Relaxed structures: P42/mnm RuO2(100) on I4/mmm In(001)

3 cells of RuO2(100) on 4 of In(001), with [010] along [110]; the film is strained by +4.7% and +0.2% in the plane and −3.9% along its normal. The learned potential PET-MAD placed the film on the substrate, for up to three pairs of terminations. DFT then relaxed up to 6 Å on each side of the interface, with the rest of the substrate held and the rest of the film rigid, and the same atoms of each slab alone.

The strained slab of P42/mnm RuO2(100) alone (36 O and 18 Ru atoms), relaxed in r2SCAN+rVV10:
54
Lattice="3.307 3.307 0 -6.614 6.614 0 0 0 25.92" pbc="T T F"
O -0.288 1.932 6.642
O -2.492 4.137 6.642
O -4.697 6.342 6.642
Ru 1.178 1.193 7.598
Ru -1.027 3.398 7.598
Ru -3.232 5.602 7.597
O 0.784 3.004 8.436
O -1.42 5.209 8.436
O -3.625 7.413 8.436
O 0.184 0.199 8.855
O -2.021 2.404 8.855
O -4.226 4.608 8.855
Ru 1.785 4.005 9.746
Ru -0.42 6.209 9.746
Ru -2.625 8.414 9.746
O 2.268 2.283 10.62
O 0.063 4.488 10.62
O -2.141 6.693 10.62
O -0.491 1.729 11.015
O -2.696 3.934 11.015
O -4.9 6.139 11.015
Ru 1.224 1.24 11.896
Ru -0.981 3.445 11.896
Ru -3.185 5.649 11.896
O 0.739 2.958 12.76
O -1.466 5.163 12.76
O -3.671 7.367 12.76
O 0.184 0.205 13.154
O -2.02 2.409 13.154
O -4.225 4.614 13.154
Ru 1.781 3.995 14.033
Ru -0.423 6.199 14.033
Ru -2.628 8.404 14.033
O 2.275 2.285 14.911
O 0.071 4.49 14.911
O -2.134 6.694 14.911
O -0.481 1.736 15.305
O -2.686 3.941 15.305
O -4.89 6.145 15.305
Ru 1.231 1.244 16.182
Ru -0.974 3.449 16.182
Ru -3.178 5.653 16.182
O 0.729 2.946 17.081
O -1.476 5.151 17.081
O -3.68 7.355 17.081
O 0.214 0.223 17.488
O -1.99 2.428 17.488
O -4.195 4.633 17.488
Ru 1.724 3.938 18.335
Ru -0.481 6.143 18.335
Ru -2.686 8.348 18.335
O 2.447 2.458 19.284
O 0.242 4.663 19.284
O -1.962 6.867 19.284
